Relaxed structures from a DFT study of the Σ29 (520)[001] symmetric tilt grain boundary in fluorite NiSi2

They can include metastable forms and reference structures, such as a clean host or a free molecule. Learned potentials proposed many of the starting structures, and made any amorphous part.

One form of the boundary (50 Ni and 100 Si atoms), relaxed in r2SCAN:
150
Lattice="5.3861 0 0 -2.693 14.5025 0 0 0 25.7426" pbc="T T T"
Ni 2.622 12.257 0.21
Si -1.39 7.933 0.501
Si 1.257 7.934 0.503
Ni 2.589 3.697 0.661
Si -1.393 13.955 1.009
Si 1.226 13.955 1.005
Ni -0.073 9.687 1.221
Si 1.281 5.443 1.486
Si 3.937 5.434 1.457
Ni -0.107 1.161 1.722
Si -1.388 11.469 1.948
Si 1.27 11.453 1.934
Ni 2.626 7.178 2.186
Si 3.937 2.94 2.41
Si 1.213 2.95 2.391
Ni -0.05 13.171 2.798
Si 1.311 8.94 2.937
Si -1.413 8.925 2.969
Ni -0.113 4.721 3.16
Si 1.174 0.339 3.557
Ni 2.645 10.697 3.584
Si 4.027 0.402 3.684
Ni 2.51 2.126 3.984
Si 1.303 6.504 4.049
Si 4.005 6.53 4.036
Si -1.355 12.33 4.545
Si 1.306 12.353 4.465
Ni -0.022 8.375 4.68
Si 1.352 4.009 4.808
Si 3.893 3.77 4.88
Si 1.443 9.942 5.464
Si -1.444 10.041 5.52
Ni 2.707 13.915 5.505
Ni 2.712 5.574 5.621
Ni 3.975 1.484 5.805
Si 1.644 1.29 5.971
Si 0.112 3.019 6.52
Si -0.044 7.582 6.702
Ni -1.402 12.039 6.853
Si 1.57 12.132 6.874
Si 1.421 5.819 7.47
Si 4.003 5.763 7.46
Ni 2.605 10.1 7.485
Si 4.097 0.146 7.615
Si -1.443 14.191 7.676
Ni 0.03 4.179 8.383
Si 1.413 8.423 8.399
Si -1.411 8.483 8.411
Ni 0.212 12.856 8.566
Si 3.957 2.44 8.802
Si 1.522 2.487 8.891
Si -1.278 11.072 9.088
Ni 2.731 6.709 9.273
Si 1.412 11 9.296
Ni 0.112 0.716 9.495
Si 1.409 4.957 9.98
Si 4.082 4.991 9.995
Ni 0.024 9.279 10.084
Si -1.207 13.515 10.302
Si 1.455 13.533 10.326
Ni 2.769 3.258 10.784
Si -1.277 7.526 10.895
Si 1.373 7.543 10.899
Ni 2.81 11.767 11.039
Si 1.401 1.487 11.311
Si 4.158 1.495 11.29
Ni 0.071 5.811 11.691
Si -1.271 10.041 11.824
Si 1.422 10.045 11.792
Ni 0.095 14.288 12.094
Si 1.393 4.042 12.407
Si 4.136 4.04 12.409
Ni 2.751 8.318 12.609
Si -1.257 12.55 12.817
Si 1.466 12.554 12.813
Ni 0.071 2.245 13.081
Si 1.436 6.569 13.375
Si 4.083 6.57 13.373
Ni 0.104 10.806 13.532
Si 1.467 0.548 13.876
Si 4.086 0.547 13.881
Ni 2.766 4.816 14.092
Si -1.244 9.069 14.328
Si 1.412 9.06 14.358
Ni 2.8 13.342 14.593
Si 1.423 3.049 14.805
Si 4.081 3.034 14.819
Ni 0.067 7.325 15.057
Si -1.244 11.563 15.281
Si 1.48 11.552 15.262
Ni 2.743 1.331 15.669
Si 1.382 5.562 15.809
Si 4.106 5.578 15.84
Ni 2.806 9.782 16.031
Si 1.519 14.164 16.428
Ni 0.048 3.805 16.455
Si -1.334 14.1 16.555
Si -1.312 7.972 16.908
Si 1.39 7.998 16.921
Ni 0.183 12.377 16.856
Si 1.387 2.15 17.336
Si 4.048 2.172 17.417
Ni 2.715 6.128 17.552
Si 1.341 10.494 17.679
Si -1.2 10.732 17.752
Si 1.25 4.561 18.335
Ni -0.014 0.588 18.376
Si 4.137 4.461 18.391
Ni -0.019 8.928 18.492
Ni -1.282 13.019 18.676
Si 1.049 13.213 18.842
Si 2.581 11.483 19.392
Si 2.737 6.92 19.574
Si 1.123 2.37 19.745
Ni 4.095 2.463 19.724
Si -1.31 8.74 20.331
Si 1.272 8.683 20.342
Ni 0.089 4.402 20.356
Si 4.136 0.311 20.548
Si -1.404 14.356 20.486
Si 4.104 6.019 21.282
Si 1.28 6.079 21.27
Ni 2.663 10.323 21.254
Ni 2.481 1.647 21.437
Si -1.264 12.062 21.673
Si 1.171 12.015 21.763
Si 3.971 3.43 21.959
Ni -0.038 7.793 22.145
Si 1.281 3.502 22.167
Ni 2.581 13.787 22.366
Si -1.389 9.511 22.866
Si 1.284 9.545 22.851
Ni 2.669 5.224 22.955
Si 1.238 0.969 23.197
Si 3.9 0.988 23.174
Ni -0.076 11.244 23.655
Si 1.32 6.959 23.77
Si 3.97 6.976 23.766
Ni -0.117 2.736 23.911
Si -1.465 13.007 24.162
Si 1.292 13.015 24.182
Ni 2.622 8.692 24.562
Si 1.271 4.457 24.663
Si 3.964 4.462 24.695
Ni 2.598 0.214 24.965
Si -1.443 10.462 25.28
Si 1.3 10.461 25.278
Ni -0.058 6.184 25.48
Si 1.227 1.949 25.684
Si 3.95 1.952 25.689

One form of the boundary (48 Ni and 96 Si atoms), relaxed in r2SCAN:
144
Lattice="5.3861 0 0 -2.693 14.5025 0 0 0 24.8006" pbc="T T T"
Ni -1.414 10.952 0.171
Ni 3.993 2.518 0.378
Si -0.039 6.773 0.413
Si 2.62 6.775 0.412
Si -0.034 12.707 0.847
Si 2.633 12.716 0.864
Si -0.08 4.252 1.161
Si 2.676 4.26 1.183
Ni 1.292 8.487 1.221
Ni -1.382 14.497 1.357
Si -0.077 10.228 1.987
Si 2.662 10.225 1.992
Si -0.029 1.714 2.099
Si 2.637 1.724 2.119
Ni 3.981 5.966 2.087
Ni 1.292 11.996 2.602
Ni 1.302 3.431 2.772
Si -0.026 7.716 3.083
Si 2.606 7.706 3.079
Si 2.637 13.838 3.214
Si -0.023 13.85 3.208
Si -0.04 5.075 3.645
Si 2.642 5.093 3.745
Ni 4 1.153 3.802
Ni -1.394 9.513 3.752
Si 0.064 11.21 4.532
Si 2.556 11.227 4.505
Si 0.071 2.654 4.62
Si 2.629 2.769 4.695
Ni 1.248 6.603 4.745
Ni -1.373 12.97 4.72
Si -1.424 8.835 5.838
Si 0.177 4.783 5.999
Ni 2.633 4.757 5.986
Si 0.134 13.329 6.297
Si 2.53 13.334 6.308
Ni 1.265 2.784 6.582
Si 2.665 6.972 6.661
Si 0.128 7.214 6.713
Ni 1.328 11.308 6.727
Si -0.136 1.181 7.266
Si 2.784 1.21 7.258
Si 0.063 9.634 7.644
Ni 4.231 5.51 7.671
Si 2.68 9.676 7.657
Ni -1.344 13.944 8.017
Si 2.727 3.775 8.189
Si 0.06 3.68 8.374
Ni 1.433 7.912 8.517
Si 2.711 12.105 8.548
Si 0.024 12.134 8.56
Ni 4.028 1.997 9.109
Si 2.794 6.211 9.315
Si 0.092 6.226 9.367
Ni -1.294 10.403 9.392
Si 2.69 0.232 9.721
Si 0.032 0.253 9.724
Ni 1.431 4.487 10.088
Si 0.046 8.674 10.204
Si 2.77 8.674 10.213
Ni 1.387 12.915 10.296
Si 0.029 2.766 10.81
Si 2.749 2.765 10.826
Ni -1.29 6.989 11.097
Si 0.06 11.187 11.096
Si 2.725 11.191 11.089
Ni 1.373 1.013 11.492
Si 0.081 5.262 11.844
Si 2.742 5.259 11.853
Ni 1.396 9.444 11.905
Si 0.047 13.726 12.071
Si 2.72 13.724 12.073
Ni 4.107 3.55 12.571
Si 0.073 7.727 12.813
Si 2.732 7.729 12.813
Ni -1.3 11.984 12.778
Si 2.727 1.795 13.248
Si 0.06 1.787 13.265
Ni 1.401 6.015 13.622
Si 0.018 10.243 13.583
Si 2.773 10.25 13.561
Ni 4.075 0.005 13.758
Si 0.031 4.278 14.393
Si 2.77 4.275 14.387
Ni -1.288 8.536 14.487
Si 0.056 12.779 14.52
Si 2.722 12.789 14.499
Ni 1.401 2.506 15.002
Ni 1.391 11.071 15.173
Si 0.087 6.797 15.48
Si 2.719 6.786 15.484
Si 0.056 0.665 15.614
Si 2.716 0.652 15.609
Si 2.734 9.428 16.045
Si 0.051 9.409 16.146
Ni 4.087 4.989 16.152
Ni -1.307 13.349 16.202
Si 0.137 3.275 16.905
Si 2.629 3.293 16.932
Si 2.622 11.848 17.02
Ni 4.066 1.533 17.121
Ni 1.445 7.9 17.145
Si 0.064 11.734 17.095
Si 4.117 5.667 18.238
Ni 0.06 9.746 18.386
Si 2.516 9.72 18.399
Si 0.163 1.169 18.708
Si 2.559 1.174 18.697
Ni 1.428 11.719 18.983
Ni 1.365 3.195 19.127
Si 2.565 7.288 19.113
Si 0.028 7.53 19.061
Si -0.091 13.292 19.658
Si 2.829 13.321 19.666
Si 2.63 4.869 20.044
Si 0.013 4.826 20.058
Ni -1.538 8.992 20.072
Ni 4.037 0.558 20.417
Si -0.034 10.728 20.59
Si 2.633 10.823 20.775
Si -0.018 2.397 20.948
Ni 1.26 6.591 20.917
Si 2.669 2.369 20.96
Ni -1.335 12.505 21.51
Si -0.101 8.292 21.716
Ni 3.987 4.099 21.792
Si 2.601 8.276 21.767
Si 2.661 14.25 22.125
Si 0.003 14.27 22.121
Ni 1.262 10.016 22.489
Si -0.077 5.829 22.613
Si 2.647 5.828 22.605
Ni 1.307 1.588 22.696
Si -0.056 11.737 23.227
Si 2.664 11.737 23.21
Si -0.032 3.312 23.49
Si 2.633 3.316 23.496
Ni 3.983 7.513 23.497
Ni 1.32 13.49 23.892
Si 2.612 9.241 24.245
Ni 1.297 5.059 24.305
Si -0.049 9.243 24.253
Si -0.027 0.778 24.473
Si 2.646 0.776 24.471

One form of the boundary (48 Ni and 96 Si atoms), relaxed in r2SCAN:
144
Lattice="5.3861 0 0 -2.693 14.5025 0 0 0 24.7394" pbc="T T T"
Si 1.393 2.193 0.14
Si 4.111 2.189 0.145
Ni 2.716 12.457 0.276
Si -1.316 8.24 0.372
Si 1.392 8.243 0.376
Ni 2.747 3.936 0.816
Ni 0.03 9.976 1.132
Si -1.32 14.197 1.094
Si 1.401 14.201 1.115
Si 1.385 5.675 1.532
Si 4.105 5.676 1.541
Ni 0.078 1.4 1.905
Si -1.306 11.688 1.979
Si 1.336 11.696 1.974
Ni 2.738 7.478 2.064
Si 1.449 3.159 2.6
Si 4.101 3.172 2.563
Ni -0.005 13.419 2.796
Si -1.347 9.198 2.87
Si 1.391 9.176 2.874
Ni 0.077 4.882 3.278
Si 4.07 0.617 3.611
Ni 2.701 10.905 3.623
Si 1.376 0.718 3.811
Si 4.059 6.717 3.906
Si 1.369 6.755 3.88
Ni 2.864 2.438 4.312
Ni 0.006 8.478 4.489
Si 1.387 12.62 4.502
Si -1.429 12.667 4.491
Si 4.167 4.175 5.077
Si 1.296 3.976 5.189
Ni 2.662 5.799 5.406
Si 1.382 10.039 5.445
Ni 2.603 14.294 5.424
Si -1.405 9.994 5.458
Ni 1.235 1.806 6.047
Si 4.209 1.799 6.029
Si -0.062 11.826 6.235
Si 1.133 5.878 7.013
Si 4.19 5.872 7.03
Ni -0.081 3.702 7.338
Ni 2.658 9.878 7.309
Si -1.458 14.313 7.391
Si 1.446 14.179 7.456
Si -1.268 8.301 7.904
Si 1.196 8.297 7.901
Si 1.3 2.115 8.324
Ni -0.042 12.661 8.256
Si 4.001 2.097 8.411
Ni 2.656 6.5 8.667
Si 1.333 10.845 8.917
Si -1.417 10.85 8.923
Si 1.282 4.641 9.203
Si 4.025 4.649 9.209
Ni -0.051 0.467 9.319
Ni -0.041 9.089 9.75
Si -1.387 13.259 9.999
Si 1.286 13.254 10.019
Ni 2.656 2.952 10.053
Si 1.32 7.313 10.375
Si 3.989 7.311 10.379
Ni 2.645 11.55 10.789
Si 1.325 1.248 10.935
Si 3.975 1.232 10.974
Ni -0.035 5.466 10.954
Si -1.393 9.812 11.439
Si 1.302 9.811 11.445
Si 4.014 3.749 11.79
Si 1.308 3.754 11.792
Ni -0.063 14.03 11.775
Ni 2.651 8.051 12.156
Si -1.418 12.313 12.514
Si 1.3 12.31 12.51
Ni -0.023 2.046 12.646
Si 1.301 6.259 12.745
Si 4.009 6.263 12.742
Ni -0.054 10.567 13.185
Si 1.292 0.302 13.485
Si 4.013 0.306 13.464
Ni 2.663 4.526 13.502
Si -1.412 8.827 13.911
Si 1.308 8.827 13.902
Si 1.357 2.806 14.344
Si 3.999 2.814 14.348
Ni 2.615 13.103 14.274
Ni -0.045 7.025 14.434
Si -1.408 11.33 14.933
Si 1.244 11.343 14.97
Ni 2.698 1.083 15.166
Si 1.302 5.327 15.244
Si 4.04 5.305 15.24
Ni 2.616 9.62 15.648
Ni -0.008 3.597 15.993
Si -1.377 13.885 15.98
Si 1.324 7.748 16.25
Si 1.317 13.785 16.181
Si -1.366 7.785 16.275
Ni -0.17 12.065 16.681
Si 4.122 1.835 16.86
Si 1.306 1.882 16.872
Ni 2.687 6.025 16.859
Si -1.474 10.328 17.447
Si 1.397 10.527 17.559
Ni 0.09 0.209 17.794
Si 1.311 4.464 17.815
Si 4.098 4.509 17.828
Ni 0.031 8.704 17.775
Si -1.516 12.703 18.399
Ni 1.458 12.697 18.417
Si 2.755 2.676 18.605
Si -1.497 8.63 19.4
Si 1.56 8.625 19.383
Ni 0.035 4.624 19.678
Ni 2.774 10.8 19.708
Si 4.151 0.189 19.76
Si 1.247 0.324 19.826
Si 1.497 6.205 20.271
Si 3.961 6.202 20.274
Ni 2.735 1.841 20.625
Si 1.393 12.388 20.694
Si -1.308 12.405 20.781
Ni 0.037 8.003 21.037
Si 1.36 3.657 21.287
Si 4.11 3.652 21.293
Si -1.332 9.853 21.579
Si 1.411 9.861 21.572
Ni 2.744 14.036 21.688
Ni 2.734 5.413 22.12
Si 1.407 1.249 22.389
Si 4.08 1.243 22.369
Ni 0.037 11.551 22.423
Si -1.296 7.192 22.749
Si 1.373 7.19 22.745
Ni 0.048 2.953 23.159
Ni 2.728 9.036 23.324
Si -1.282 13.271 23.343
Si 1.368 13.255 23.305
Si 1.391 4.691 23.815
Si 4.086 4.69 23.808
Ni 2.756 0.473 24.145
Si 1.385 10.749 24.161
Si -1.321 10.753 24.16
Ni 0.042 6.452 24.526

The cleaved cell (48 Ni and 96 Si atoms), relaxed in r2SCAN:
144
Lattice="5.3861 0 0 -2.693 14.5025 0 0 0 37.8006" pbc="T T F"
Ni 1.415 6.064 6.732
Si -1.279 8.925 7.101
Si -0.099 4.546 7.297
Si 2.927 4.545 7.298
Si -0.047 13.273 7.709
Si 2.877 13.273 7.709
Ni 1.415 2.9 8.068
Si 0.032 7.086 8.151
Si 2.796 7.086 8.152
Ni 1.414 11.588 8.412
Si -0.018 1.14 8.472
Si 2.848 1.141 8.472
Si 0.104 9.723 8.992
Si 2.724 9.723 8.992
Ni 4.107 5.453 9.17
Ni -1.278 14.015 9.602
Si 0.091 3.706 9.74
Si 2.737 3.706 9.741
Ni 1.413 7.94 9.877
Si 0.045 12.224 10.086
Si 2.785 12.224 10.084
Ni 4.107 1.974 10.451
Si 0.096 6.232 10.748
Si 2.731 6.232 10.747
Ni -1.278 10.427 10.798
Si 0.062 0.27 11.189
Si 2.767 0.269 11.19
Ni 1.413 4.498 11.537
Si 0.057 8.708 11.576
Si 2.772 8.708 11.574
Ni 1.416 12.954 11.835
Si 0.045 2.758 12.205
Si 2.782 2.758 12.205
Ni -1.28 7.007 12.473
Si 0.076 11.207 12.528
Si 2.755 11.208 12.525
Ni 1.414 1.051 12.954
Si 0.075 5.271 13.263
Si 2.752 5.271 13.265
Ni 1.414 9.446 13.297
Si 0.067 13.764 13.549
Si 2.762 13.765 13.549
Ni 4.106 3.543 13.967
Si 0.085 7.738 14.2
Si 2.747 7.739 14.207
Ni -1.275 12.004 14.224
Si 0.071 1.802 14.699
Si 2.753 1.802 14.7
Ni 1.413 6.025 15.032
Si 0.043 10.248 14.994
Si 2.789 10.257 14.97
Ni 4.105 0.031 15.236
Si 0.044 4.278 15.799
Si 2.776 4.275 15.8
Ni -1.27 8.538 15.883
Si 0.085 12.787 15.972
Si 2.742 12.796 15.953
Ni 1.41 2.513 16.428
Ni 1.413 11.058 16.591
Si 0.099 6.799 16.888
Si 2.737 6.79 16.893
Si 0.078 0.682 17.084
Si 2.73 0.676 17.073
Si 2.758 9.416 17.457
Ni 4.103 4.992 17.561
Si 0.068 9.396 17.554
Ni -1.284 13.35 17.65
Si 0.144 3.267 18.324
Si 2.649 3.282 18.351
Si 2.648 11.823 18.439
Si 0.084 11.707 18.51
Ni 4.081 1.543 18.6
Ni 1.461 7.882 18.556
Si 4.136 5.607 19.68
Ni 0.085 9.711 19.8
Si 2.515 9.685 19.81
Si 0.136 1.09 20.197
Si 2.607 1.097 20.182
Ni 1.441 11.7 20.393
Si 2.567 7.228 20.533
Si 0.041 7.485 20.467
Ni 1.375 3.069 20.628
Si -0.048 13.286 21.117
Si 2.802 13.315 21.129
Si 0.004 4.728 21.52
Si 2.648 4.777 21.5
Ni -1.531 8.945 21.463
Ni 4.04 0.537 21.968
Si -0.034 10.69 21.981
Si 2.656 10.788 22.167
Ni 1.268 6.505 22.349
Si 0.002 2.329 22.479
Si 2.657 2.299 22.497
Ni -1.326 12.486 22.913
Si -0.088 8.238 23.098
Si 2.597 8.22 23.143
Ni 3.992 4.023 23.285
Si -0.015 14.247 23.62
Si 2.685 14.221 23.62
Ni 1.268 9.988 23.846
Si -0.069 5.755 24.059
Si 2.646 5.751 24.061
Ni 1.306 1.523 24.269
Si -0.031 11.721 24.621
Si 2.645 11.721 24.6
Ni 3.984 7.474 24.859
Si -0.067 3.239 25.046
Si 2.666 3.24 25.042
Ni 1.325 13.48 25.328
Si -0.058 9.212 25.588
Si 2.621 9.208 25.587
Ni 1.3 4.964 25.763
Si -0.03 0.733 26.057
Si 2.649 0.726 26.067
Ni -1.414 10.935 26.32
Si -0.036 6.701 26.572
Si 2.613 6.712 26.571
Ni 3.986 2.456 26.788
Si -0.067 12.709 27.035
Si 2.664 12.71 27.059
Ni 1.284 8.443 27.309
Si -0.054 4.219 27.522
Si 2.624 4.186 27.566
Ni -1.382 14.444 27.761
Si -0.063 10.173 28.09
Si 2.625 10.175 28.09
Ni 3.975 5.932 28.179
Si -0.007 1.679 28.549
Ni 1.282 11.937 28.633
Si 2.614 1.734 28.651
Si -0.116 7.696 29.129
Si 2.662 7.667 29.146
Ni 1.232 3.484 29.227
Si 2.613 13.627 29.587
Si -0.019 13.659 29.618
Ni -1.418 9.479 29.759
Si 2.708 5.134 30.035
Si -0.25 5.104 30.144
Ni 4.033 0.896 30.15
Si 0.075 11.145 30.508
Si 2.486 11.136 30.519
Ni 1.237 6.705 30.566
Si -0.315 2.731 30.836
Ni -1.409 12.706 31.068

The cleaved cell (48 Ni and 96 Si atoms), relaxed in r2SCAN:
144
Lattice="5.3861 0 0 -2.693 14.5025 0 0 0 37.8006" pbc="T T F"
Si -1.048 8.774 6.964
Si -0.034 4.518 7.1
Ni 2.096 5.193 7.39
Si -0.066 13.297 7.544
Si 2.855 13.29 7.522
Ni 1.265 2.826 7.874
Si 0.375 6.891 7.873
Si 2.839 7.205 7.999
Ni 1.416 11.609 8.228
Si -0.097 1.101 8.301
Si 2.769 1.166 8.311
Ni 4.126 5.491 8.818
Si 2.781 9.763 8.796
Si 0.102 9.769 8.859
Si 2.675 3.794 9.327
Ni -1.301 14.016 9.43
Si 0.015 3.719 9.517
Ni 1.445 8.008 9.708
Si 0.037 12.239 9.901
Si 2.757 12.254 9.917
Ni 4.044 2.01 10.247
Si 0.073 6.274 10.458
Si 2.777 6.256 10.484
Ni -1.3 10.478 10.651
Si 0.016 0.308 10.98
Si 2.731 0.315 10.997
Ni 1.396 4.546 11.262
Si 0.056 8.745 11.369
Si 2.77 8.74 11.399
Ni 1.383 13.004 11.66
Si 0.013 2.808 11.957
Si 2.735 2.81 11.958
Ni -1.27 7.028 12.247
Si 2.725 11.248 12.346
Si 0.062 11.243 12.353
Ni 1.367 1.1 12.743
Si 0.079 5.305 13.019
Si 2.728 5.303 13.008
Ni 1.397 9.481 13.114
Si 0.024 13.813 13.352
Si 2.741 13.807 13.356
Ni 4.085 3.588 13.725
Si 0.072 7.758 13.985
Si 2.744 7.764 13.974
Ni -1.298 12.043 14.051
Si 0.033 1.849 14.477
Si 2.733 1.851 14.464
Ni 1.41 6.054 14.808
Si 0.019 10.276 14.796
Si 2.773 10.284 14.775
Ni 4.074 0.073 15.033
Si 0.026 4.315 15.557
Si 2.768 4.313 15.567
Ni -1.289 8.558 15.667
Si 0.07 12.827 15.781
Si 2.708 12.839 15.762
Ni 1.392 2.555 16.201
Ni 1.391 11.089 16.393
Si 0.092 6.825 16.661
Si 2.721 6.811 16.671
Si 0.061 0.731 16.86
Si 2.704 0.722 16.856
Si 2.744 9.435 17.246
Ni 4.095 5.023 17.337
Si 0.049 9.413 17.34
Ni -1.305 13.394 17.454
Si 0.136 3.311 18.108
Si 2.632 3.327 18.127
Si 2.644 11.837 18.228
Ni 1.446 7.906 18.342
Si 0.056 11.73 18.306
Ni 4.065 1.589 18.37
Si 4.121 5.635 19.458
Ni 0.051 9.728 19.587
Si 2.513 9.691 19.603
Si 0.145 1.126 19.942
Si 2.576 1.127 19.93
Ni 1.434 11.706 20.168
Si 2.552 7.247 20.318
Si 0.034 7.501 20.259
Ni 1.363 3.12 20.4
Si -0.065 13.292 20.87
Si 2.806 13.323 20.878
Si -0.006 4.764 21.305
Si 2.64 4.81 21.288
Ni -1.539 8.95 21.268
Ni 4.036 0.55 21.679
Si -0.038 10.702 21.767
Si 2.641 10.799 21.948
Ni 1.258 6.533 22.136
Si -0.013 2.348 22.232
Si 2.658 2.32 22.243
Ni -1.335 12.498 22.679
Si -0.103 8.248 22.911
Si 2.6 8.229 22.959
Ni 3.983 4.042 23.068
Si 2.672 14.236 23.356
Si -0.012 14.257 23.351
Ni 1.261 10.002 23.625
Si 2.64 5.779 23.849
Si -0.074 5.779 23.854
Ni 1.306 1.536 23.999
Si -0.042 11.727 24.387
Si 2.646 11.727 24.372
Ni 3.981 7.473 24.7
Si -0.047 3.259 24.803
Si 2.643 3.262 24.805
Ni 1.318 13.491 25.069
Si -0.051 9.224 25.379
Si 2.61 9.223 25.374
Ni 1.293 5.011 25.543
Si -0.022 0.732 25.79
Si 2.637 0.728 25.788
Ni -1.413 10.942 26.093
Si -0.051 6.72 26.435
Si 2.632 6.721 26.436
Ni 3.994 2.45 26.503
Si -0.063 12.717 26.793
Si 2.657 12.725 26.813
Ni 1.288 8.478 27.102
Si -0.07 4.218 27.274
Si 2.664 4.215 27.271
Ni -1.386 14.446 27.517
Si -0.052 10.214 27.874
Si 2.628 10.213 27.878
Ni 3.985 5.898 28.091
Si -0.047 1.663 28.283
Si 2.652 1.665 28.286
Ni 1.287 11.998 28.405
Ni 1.298 3.394 28.812
Si -0.089 7.736 28.959
Si 2.675 7.737 28.953
Si -0.012 13.711 29.387
Si 2.605 13.708 29.378
Ni -1.401 9.557 29.544
Ni 3.995 1.015 29.991
Si -0.144 4.952 30.019
Si 2.742 4.952 30.024
Ni 1.298 6.611 30.272
Si 0.089 11.205 30.288
Si 2.493 11.206 30.285
Si 0.087 2.631 30.71
Si 2.515 2.632 30.708
Ni -1.401 12.763 30.837
